Hexagonal FrMnCl3 from first principles

The starting structure is a guess, made by putting other elements into another crystal's structure, with its cell estimated from like compounds, by learned potentials and a fit to DFT's volumes.

We optimised the atoms and lattice with plane-wave HSE06 in our DFT code, keeping the symmetry. We then ran vdW-DF-cx+U+SOC (VASP; U = 3.9 eV on Mn d) on the result. For comparison we relaxed it with r2SCAN (our DFT code).

Computing times, on virtual CPUs of a shared AMD EPYC server
Method | k-points | One run
HSE06 (our DFT code) | 2×2×3 | 44 s on 2 CPUs
r2SCAN (our DFT code) | 4×4×5 | 77 s on 1 CPU
vdW-DF-cx+U+SOC (VASP) | 4×4×5 | not given
r2SCAN+rVV10 (our DFT code) | 4×4×5 | 31 s on 2 CPUs
MGGAC (VASP) | 4×4×5 | not given
DD-PBE0 (our DFT code) | 3×3×3 | 44 s on 4 CPUs
One run is the wall time to compute the 10-atom cell from scratch, at fixed geometry with those k-points, plus any analysis of its bands, orbitals and charges, which differs between methods. One run of DD-PBE0 (our DFT code) leaves out the run for its permittivity. Semilocal runs correct the energies, forces and stresses of HSE06 (our DFT code) for a coarse k-mesh, and a single run's time leaves them out.

The formation energy's elemental references include antiferromagnetic fcc Mn. The HSE06 k-mesh is coarse, which can put its gap about 0.05 eV off. Bulk FrMnCl3 was computed with parallel spins. At its relaxed geometry under PBEsol, the lower of two antiparallel starts ends about 75 meV per magnetic atom lower, so the moment, gap and stability given are not the ground state's.

The crystal is hexagonal (P63/mmc). Its primitive cell in extended XYZ format, in Å:
10
Lattice="7.531 0 0 -3.7655 6.522 0 0 0 6.3336" pbc="T T T"
Cl 3.765 4.526 1.583
Cl 0 1.996 4.75
Cl -2.037 5.524 4.75
Cl 5.802 0.998 1.583
Cl 1.729 0.998 1.583
Cl 2.037 5.524 4.75
Mn 0 0 0
Mn 0 0 3.167
Fr 0 4.348 1.583
Fr 3.765 2.174 4.75

At 0 K, HSE06 finds no imaginary vibration at the zone centre.

Property | Method and value
Band gap (eV) | HSE06 gives 4.38, r2SCAN gives 2.49, vdW-DF-cx+U+SOC gives 3.50
Formation energy (eV/atom) | HSE06 gives −1.854, r2SCAN gives −1.943
Spin moment per atom (μB) | HSE06 gives 1.00, r2SCAN gives 1.00, vdW-DF-cx+U+SOC gives 1.00
Volume per atom (Å³) | HSE06 gives 31.11, r2SCAN gives 29.93

The hybrid DD-PBE0 in our DFT code disagrees on the band gap, giving 6.19 eV. PBEsol in our DFT code disagrees on the band gap, giving 1.01 eV.